Relaxed structures: amorphous Ti69Hf15La5Te11 oxide

A learned potential made each cell by melting and quenching, and DFT then relaxed it at 0 K.

A cell of the glass, with its volume free (Hf5La2O67Te4Ti23), relaxed in r2SCAN+rVV10:
101
Lattice="10.7382 0 0 0 10.7382 0 0 0 10.7382" pbc="T T T"
Ti 3.254 1.597 0.03
O 10.686 0.147 0.315
O 2.85 10.421 0.339
O 7.091 2.326 0.509
O 9.874 3.154 0.496
O 4.203 3.207 0.612
O 8.248 5.473 0.721
O 5.009 1.02 0.793
Ti 1.278 9.664 0.847
Ti 9.232 7.14 0.909
O 4.367 8.202 1.027
O 1.958 2.259 1.139
Ti 8.24 3.595 1.23
O 3.377 5.652 1.338
Ti 6.437 6.105 1.343
O 7.106 10.374 1.269
O 1.041 4.645 1.619
O 7.494 7.627 1.617
Ti 2.865 3.888 1.85
O 9.704 8.889 1.807
Hf 5.031 9.935 1.796
Ti 5.599 2.525 1.895
O 1.735 8.088 1.939
O 6.516 4.273 2.009
O 10.338 6.597 2.427
Ti 3.327 7.256 2.376
La 10.682 1.705 2.503
Ti 7.987 9.419 2.512
O 8.711 3.017 2.845
O 0.979 10.264 2.764
O 3.752 0.37 2.894
O 5.346 6.356 2.941
O 4.471 3.512 3.103
O 6.361 1.591 3.281
O 8.718 0.152 3.412
Ti 0.779 5.43 3.362
O 2.121 3.834 3.544
O 6.263 9.481 3.466
Hf 0.054 8.414 3.583
O 3.937 8.685 3.583
O 2.455 6.371 3.802
Ti 5.65 4.817 3.907
O 8.632 8.116 4.014
O 10.538 4.136 4.15
Ti 2.491 10.639 4.056
O 1.561 1.448 4.37
O 7.455 4.791 4.403
Ti 7.477 0.949 4.619
Ti 8.89 3.842 4.806
O 0.27 6.749 4.858
O 1.64 9.016 4.964
Te 5.071 8.935 5.144
O 8.837 2.037 5.342
Ti 2.223 3.038 5.281
O 10.044 9.488 5.398
O 5.128 4.91 5.591
O 6.411 7.569 5.582
O 3.485 0.043 5.698
O 7.457 10.131 5.801
Hf 1.998 6.75 5.919
Te 8.347 8.465 5.855
O 6.287 1.719 6.004
O 2.493 4.802 5.959
O 3.931 7.463 6.007
O 0.926 2.976 6.524
O 9.346 4.496 6.547
Ti 0.697 9.639 6.639
O 3.456 2.536 6.664
Hf 5.3 6.25 7.096
O 1.363 0.503 7.182
Ti 3.179 0.698 7.392
O 1.399 8.183 7.407
Te 6.064 2.738 7.545
La 9.909 1.834 7.636
O 7.187 5.856 7.579
O 1.48 5.822 7.878
O 9.825 6.88 7.938
Hf 2.232 3.881 7.978
O 10.066 9.971 7.989
O 7.853 2.907 8.122
Te 8.84 5.258 8.188
O 4.097 5.067 8.316
O 5.198 7.77 8.438
O 3.588 9.989 8.388
O 5.667 1.309 8.74
O 0.324 3.482 8.903
Ti 0.728 7.135 8.914
O 2.835 1.972 9.041
O 8.321 0.354 9.583
Ti 4.263 8.748 9.553
O 2.871 7.25 9.733
Ti 9.696 9.797 9.8
O 2.298 4.469 10.064
Ti 3.732 5.723 10.106
O 0.693 8.706 10.066
O 8.886 8.219 10.168
O 5.616 9.797 10.216
Ti 6.672 0.605 10.269
O 10.636 6.072 10.345
Ti 0.454 4.323 10.585
O 5.555 5.935 10.563

A cell of the glass, with its volume free (Hf5La2O65Te3Ti23), relaxed in r2SCAN+rVV10:
98
Lattice="10.6678 0 0 0 10.6678 0 0 0 10.6678" pbc="T T T"
Ti 0.249 8.417 0.122
O 1.296 1.138 0.154
O 4.667 6.278 0.347
O 9.307 9.419 0.374
O 4.056 0.356 0.488
Ti 5.002 2.121 0.488
O 0.092 6.756 0.545
O 7.296 7.599 0.679
O 8.418 4.82 0.853
Ti 2.337 10.503 0.931
O 6.733 10.155 1.147
O 5.852 3.671 1.305
O 0.88 4.316 1.29
O 3.65 8.81 1.342
O 3.318 4.042 1.472
Hf 8.64 0.23 1.739
O 0.944 9.344 1.689
Ti 9.881 5.493 1.757
Ti 4.819 5.269 1.857
Ti 5.083 10 1.926
O 8.005 2.037 2.175
O 5.067 1.346 2.344
Ti 7.586 3.789 2.319
O 6.5 5.677 2.621
Ti 7.332 7.458 2.6
Ti 2.019 4.703 2.732
O 9.034 6.836 2.654
O 5.556 8.193 2.678
O 2.42 0.516 2.777
O 10.252 0.583 2.877
O 3.581 6.105 3.02
O 9.329 4.211 3.064
O 8.093 9.385 3.08
O 0.825 6.01 3.235
Ti 0.918 10.077 3.469
Ti 4 7.979 3.746
O 4.425 9.979 3.755
Ti 4.042 1.144 3.868
O 1.556 3.425 3.951
O 2.229 8.507 3.958
O 7.087 3.349 4.163
O 10.445 8.813 4.23
O 4.208 3.326 4.301
La 9.918 2.455 4.448
O 7.286 7.37 4.637
Hf 0.859 7.203 4.842
Hf 8.493 8.972 5.017
O 5.54 1.208 5.081
O 0.751 0.303 5.268
O 2.987 1.501 5.419
Ti 5.766 3.243 5.359
Te 7.873 5.622 5.44
O 4.368 7.542 5.441
O 8.81 0.482 5.479
Ti 2.604 3.509 5.57
O 2.319 5.4 5.725
O 9.708 6.963 5.714
O 6.096 4.97 5.928
O 6.712 9.604 5.87
O 9.396 4.014 6.165
Ti 1.729 0.911 6.598
O 1.194 2.788 6.651
O 1.673 7.799 6.656
Te 5.908 0.327 6.786
O 3.985 3.464 6.932
Hf 3.46 6.618 6.896
O 6.594 2.232 6.992
O 9.349 9.071 6.955
Ti 9.28 0.218 7.168
O 7.883 6.318 7.214
O 2.781 10.298 7.418
Ti 9.593 7.248 7.693
Ti 10.077 3.976 7.84
O 9.472 1.981 7.93
O 7.595 0.259 8.035
O 10.56 5.718 8.006
O 0.437 0.187 8.165
O 4.787 5.772 8.174
Ti 1.795 8.972 8.203
Ti 4.259 4.056 8.613
O 3.157 7.712 8.611
Hf 7.55 2.279 8.89
O 8.522 4.069 8.861
O 0.156 8.252 8.888
O 8.367 7.621 9.115
O 5.943 3.657 9.193
O 0.573 3.192 9.378
O 2.62 4.9 9.373
Ti 10.639 1.453 9.574
La 6.963 5.752 9.56
O 5.452 8.496 9.692
O 3.599 2.678 9.948
Te 7.463 9.045 10.116
O 6.297 1.425 10.235
O 2.053 9.162 10.151
O 9.029 1.324 10.404
Ti 3.952 7.898 10.351
Ti 2.065 3.701 10.51

A cell of the glass, with its volume free (Hf5La2O67Te4Ti23), relaxed in r2SCAN+rVV10:
101
Lattice="10.7328 0 0 0 10.7328 0 0 0 10.7328" pbc="T T T"
O 0.885 3.253 0
O 0.024 9.461 0.105
O 2.785 4.752 0.324
Ti 4.722 5.017 0.254
O 6.336 8.086 0.642
O 8 10.231 0.615
O 6.707 5.165 0.657
O 1.814 7.201 0.719
Ti 0.916 5.171 0.854
Ti 9.267 8.862 0.947
O 3.828 1.471 1.048
Hf 7.338 3.166 1.148
La 0.286 1.133 1.156
O 9 7.186 1.644
Ti 3.334 10.467 1.66
O 5.308 3.653 1.887
O 10.28 4.575 1.885
O 6.497 1.441 1.997
O 4.581 6.158 1.957
O 8.961 2.15 2.057
O 3.957 8.669 2.058
Ti 2.955 6.972 2.265
Ti 7.836 0.306 2.439
Ti 5.812 8.19 2.382
O 9.692 10.137 2.426
O 1.788 10.688 2.481
O 1.766 5.607 2.705
Ti 4.772 1.952 2.943
O 6.951 9.494 2.851
O 7.701 4.291 2.97
Ti 6.009 5.081 2.951
O 6.837 6.766 3.024
O 0.613 7.988 3.12
O 4.419 0.197 3.221
Ti 9.68 3.601 3.305
O 0.46 2.535 3.38
O 3.181 2.663 3.589
Ti 8.597 6.69 3.869
O 10.066 5.619 4.128
O 3.007 7.275 4.105
Te 10.695 9.434 4.103
O 8.016 0.675 4.272
O 5.811 2.449 4.404
O 9.046 8.454 4.445
O 5.091 5.14 4.519
O 5.419 8.44 4.505
Hf 1.196 6.399 4.551
Ti 1.809 2.553 4.69
Te 3.796 9.208 4.951
O 8.944 3.316 5.069
Ti 7.476 2.222 5.192
O 1.516 4.269 5.328
O 7.826 6.191 5.369
O 0.797 8.276 5.604
O 0.67 1.311 5.67
La 7.217 9.582 5.834
O 4.811 10.47 6.119
Te 4.915 4.413 6.237
O 3.113 2.033 6.261
O 6.679 3.794 6.5
O 7.432 1.125 6.621
O 1.866 6.373 6.588
O 3.663 8.2 6.594
Hf 8.321 5.082 7.025
O 5.317 6.027 7.081
O 9.948 10.306 7.064
Ti 1.218 4.668 7.156
O 10.286 5.306 7.213
O 8.513 8.043 7.161
Ti 1.808 8.117 7.225
O 2.211 10.27 7.213
Ti 3.855 0.857 7.309
Te 0.663 0.712 7.429
O 8.719 3.199 8.014
O 5.441 1.325 8.225
O 0.843 3.171 8.248
O 2.75 4.706 8.303
Ti 4.583 7.301 8.268
Ti 9.302 8.914 8.366
O 0.464 8.411 8.526
O 5.812 8.535 8.538
Hf 7.645 1.515 8.574
O 7.845 5.795 8.741
O 7.857 10.234 8.709
O 2.825 7.824 8.861
O 3.087 1.617 9.082
Ti 10.006 3.266 9.432
Ti 2.544 3.463 9.576
O 9.6 1.551 9.713
O 4.78 6.291 9.782
O 4.518 3.484 9.927
O 8.619 8.083 9.975
Ti 4.802 1.555 10.078
Ti 6.647 9.344 10.08
O 6.68 2.182 10.216
Ti 1.609 8.524 10.212
O 10.537 5.739 10.265
O 5.358 10.515 10.464
O 8.765 3.943 10.638
Hf 8.464 6.033 10.603
O 2.565 9.926 10.701

A cell of the glass, with its volume free (Hf5O66Te4Ti24), relaxed in r2SCAN+rVV10:
99
Lattice="10.6518 0 0 0 10.6518 0 0 0 10.6518" pbc="T T T"
Ti 0.595 10.024 0.136
O 2.473 10.075 0.08
Te 1.061 6.371 0.379
Ti 6.119 7.465 0.582
O 4.495 3.308 0.908
O 10.565 8.421 0.977
Ti 8.634 9.063 0.98
O 4.793 0.542 1.077
O 5.597 5.648 1.321
O 7.836 7.364 1.323
O 1.977 2.301 1.511
Hf 3.756 9.472 1.59
Ti 8.199 1.847 1.751
Ti 3.935 1.872 1.827
O 8.059 10.578 1.776
O 0.337 10.647 1.945
O 7.079 3.296 2.145
O 5.039 7.982 2.086
O 9.862 2.491 2.298
O 2.233 8.451 2.337
O 3.178 5.717 2.405
O 9.209 5.504 2.638
O 0.96 4.691 2.734
O 2.936 0.394 2.9
O 9.145 8.588 3
Ti 4.816 6.291 3.076
Hf 0.482 8.912 3.145
Hf 1.063 1.4 3.193
Ti 8.292 6.909 3.227
Ti 10.021 4.063 3.458
O 4.731 2.186 3.551
O 6.615 6.661 3.575
O 7.438 1.429 3.67
Ti 6.328 3.109 3.809
Ti 1.978 5.782 3.777
O 5.281 10.274 3.752
Te 7.118 10.248 4.128
O 5.272 4.688 4.203
O 0.712 7.223 4.31
O 0.27 2.711 4.507
O 3.675 6.968 4.472
O 0.431 10.431 4.548
O 8.43 4.051 4.688
Ti 3.857 0.513 4.765
O 2.793 4.5 4.998
O 2.231 1.498 5.093
O 0.343 4.966 5.116
O 8.621 7.124 5.263
O 3.266 9.531 5.331
O 5.891 8.176 5.54
O 6.477 2.92 5.758
Ti 10.266 6.552 5.843
O 7.168 0.096 5.939
Ti 4.113 8.029 5.922
Ti 1.343 3.466 5.998
Te 4.407 4.435 6.107
Ti 0.865 0.525 6.324
O 4.725 1.026 6.314
Ti 7.966 4.091 6.406
O 6.784 5.543 6.748
Ti 7.118 7.342 6.685
O 0.406 2.127 6.936
O 4.019 6.171 6.894
O 3.072 3.098 6.952
O 0.238 7.755 6.991
Ti 6.544 1.482 7.053
O 9.356 5.184 7.186
O 1.227 4.713 7.449
O 10.017 10.481 7.412
O 8.176 2.51 7.517
O 2.216 0.247 7.58
O 3.215 8.281 7.718
O 8.33 8.057 7.841
O 5.753 8.189 7.959
Ti 3.79 1.735 8.062
Ti 9.953 8.826 8.208
O 5.4 2.45 8.303
O 7.173 0.311 8.51
Ti 10.568 4.838 8.618
Ti 2.743 9.623 8.822
O 4.419 10.641 8.813
Hf 4.21 6.813 8.923
Hf 9.138 1.329 8.992
O 0.959 9.089 9.123
Ti 5.984 9.632 9.088
O 10.157 3.194 9.266
O 4.189 4.841 9.428
O 2.691 2.232 9.489
O 10.421 6.497 9.606
O 6.116 6.399 9.722
O 2.498 7.003 10.038
O 9.362 9.849 9.952
O 0.288 1.094 10.091
O 1.266 4.576 10.327
O 4.59 8.496 10.278
Ti 1.293 2.684 10.434
Te 5.663 4.37 10.514
O 6.988 9.067 10.542
O 8.173 1.89 10.615

A cell of the glass, with its volume free (Hf5La2O67Te4Ti23), relaxed in r2SCAN+rVV10:
101
Lattice="10.6766 0 0 0 10.6766 0 0 0 10.6766" pbc="T T T"
O 6.6 9.898 0.192
Ti 3.372 6.436 0.408
Ti 8.377 9.235 0.412
O 10.497 3.474 0.467
O 2.181 5.026 0.617
O 4.847 0.79 0.847
O 2.316 7.866 0.848
Ti 0.908 1.872 0.851
O 6.156 5.405 0.873
O 10.206 6.18 0.853
Te 4.709 9.566 1.16
O 0.099 0.276 1.255
O 7.074 1.956 1.551
Ti 0.676 5.088 1.561
O 4.1 6.387 2.066
O 8.643 9.38 2.204
O 3.005 9.971 2.333
O 1.75 2.218 2.351
Ti 5.785 5.921 2.675
Ti 1.986 8.052 2.736
Ti 5.917 1.276 2.83
O 0.356 8.675 2.874
O 5.702 10.102 2.916
Ti 10.15 10.474 2.931
Te 8.679 3.822 3.013
O 1.372 6.281 3.011
O 7.887 5.575 3.113
O 4.358 2.172 3.157
O 10.537 4.29 3.186
O 9.425 1.496 3.288
O 6.097 7.528 3.453
Hf 2.686 0.932 3.586
O 5.371 4.781 4.031
O 0.942 0.119 4.132
La 8.642 7.689 4.059
O 2.726 4.262 4.221
O 6.907 1.372 4.323
O 3.133 8.138 4.32
Hf 5.197 8.94 4.687
O 8.62 3.375 4.827
Hf 1.044 5.185 4.796
O 9.274 10.146 4.828
O 4.242 0.104 4.956
Ti 8.652 1.401 4.981
Te 4.248 3.493 4.967
O 9.955 6.105 5.215
O 2.389 1.923 5.525
O 0.558 8.375 5.64
O 6.999 8.738 5.621
Ti 0.33 10.12 5.932
Ti 2.433 8.171 6.141
O 0.284 3.973 6.227
O 7.732 6.185 6.227
O 10.221 1.358 6.304
O 6.373 3.811 6.286
O 2.219 10.024 6.319
O 1.81 6.305 6.445
O 4.41 8.223 6.433
O 3.992 4.735 6.511
Ti 3.576 0.804 6.605
Te 5.885 5.637 6.616
O 7.7 1.481 6.9
Ti 9.383 5.351 6.853
Ti 1.014 2.471 7.195
Ti 7.689 8.209 7.311
O 4.491 2.316 7.533
O 8.465 3.97 7.634
Ti 6.852 2.778 7.8
O 10.627 10.083 7.84
O 4.562 10.387 7.827
O 9.15 7.105 7.92
O 2.301 1.208 8.011
O 2.032 3.879 8.063
O 2.727 8.17 8.137
O 7.965 9.748 8.058
Hf 9.155 0.736 8.212
O 6.224 7.558 8.171
Ti 1.654 5.847 8.268
Ti 4.477 8.584 8.414
Ti 3.864 4.01 8.471
O 5.871 4.912 8.513
O 10.49 5.117 8.581
O 10.553 2.277 8.672
O 3.295 5.738 9.093
O 5.994 1.544 9.203
O 8.093 2.447 9.427
O 0.868 7.081 9.352
Hf 3.947 1.172 9.463
Ti 9.424 3.791 9.511
Ti 9.68 6.8 9.792
La 1.32 9.483 9.764
O 8.343 5.222 9.927
O 3.966 3.135 9.978
Ti 6.524 6.229 10.035
O 3.818 9.734 9.994
O 4.868 7.303 10.148
O 8.731 0.273 10.257
O 9.925 8.609 10.314
O 2.12 1.105 10.489
O 7.766 7.518 10.539
Ti 7.036 1.114 10.622

A cell of the glass, with its volume free (Hf5La2O65Te3Ti23), relaxed in r2SCAN+rVV10:
98
Lattice="10.6387 0 0 0 10.6387 0 0 0 10.6387" pbc="T T T"
O 7.299 7.875 -0.001
O 0.97 10.482 0.03
O 6.355 2.422 0.116
O 2.67 2.687 0.146
O 9.174 0.524 0.637
O 7.805 4.66 0.677
Ti 2.17 0.966 0.769
Ti 5.509 0.786 0.918
Hf 7.913 9.399 1.09
Ti 1.579 3.948 1.292
O 9.979 8.616 1.349
Ti 3.268 6.894 1.445
O 1.865 8.117 1.372
Te 9.141 5.724 1.507
O 10.412 4.334 1.6
O 0.773 1.982 1.76
Ti 6.848 3.471 1.808
O 5.999 9.998 1.936
O 2.33 5.463 1.958
O 2.824 0.35 2.318
Ti 9.591 1.084 2.344
O 5.395 1.947 2.356
O 5.342 4.402 2.399
O 8.245 2.369 2.594
O 4.46 7.476 2.634
O 7.519 7.897 2.675
O 2.728 3.154 2.791
Ti 0.534 8.742 2.813
O 8.495 10.32 2.954
O 0.436 10.496 3.018
O 7.816 4.648 3.256
Ti 4.428 3.164 3.576
Hf 1.674 1.583 3.662
La 4.444 9.774 3.702
La 5.966 6.149 3.983
O 9.918 8.077 3.977
O 2.084 8.443 4.034
O 10.174 1.837 4.144
Te 8.177 8.817 4.249
O 3.683 1.42 4.423
Ti 8.687 3.341 4.376
O 10.212 4.289 4.45
O 6.246 2.958 4.619
O 4.122 4.654 4.781
O 6.118 0.192 5.392
O 2.006 3.063 5.432
O 1.439 5.989 5.369
O 7.895 6.955 5.371
O 5.332 8.308 5.425
O 1.407 0.632 5.522
O 9.279 10.011 5.701
O 8.274 1.903 5.846
Ti 0.79 4.274 5.846
Te 2.209 7.648 5.786
Ti 10.239 0.956 5.95
Ti 6.345 1.932 6.072
O 8.472 4.389 6.204
Ti 3.083 1.406 6.283
O 6.021 5.304 6.335
O 4.508 2.629 6.541
O 0.688 8.369 6.534
Ti 4.421 4.598 6.627
O 3.772 10.307 6.56
Ti 5.782 9.507 6.666
O 10.43 2.673 6.775
Ti 7.793 5.959 6.846
O 3.58 6.18 7.297
Hf 9.616 8.881 7.381
O 7.461 8.86 7.53
Ti 8.758 3.06 7.594
O 10.479 0.153 7.704
O 9.454 6.748 7.699
O 6.843 2.909 7.767
O 1.083 4.585 7.759
O 5.738 0.609 7.963
O 2.663 1.465 8.154
O 5.026 8.749 8.387
O 3.548 4.075 8.498
O 6.837 6.309 8.453
Hf 3.663 10.267 8.675
O 8.582 1.47 8.789
O 9.166 4.306 8.814
Ti 10.447 5.616 8.841
O 1.285 6.898 8.941
Ti 1.998 3.109 9.022
Ti 2.862 5.843 8.952
Ti 6.606 7.931 9.003
Ti 6.791 1.542 9.135
O 2.249 9.12 9.131
O 9.722 9.173 9.386
Ti 10.175 0.623 9.533
O 0.427 2.158 9.503
O 1.503 4.674 10.132
O 3.806 6.57 10.341
Hf 0.716 8.367 10.308
O 6.794 10.609 10.328
O 10.03 6.412 10.522
O 3.957 0.395 10.568
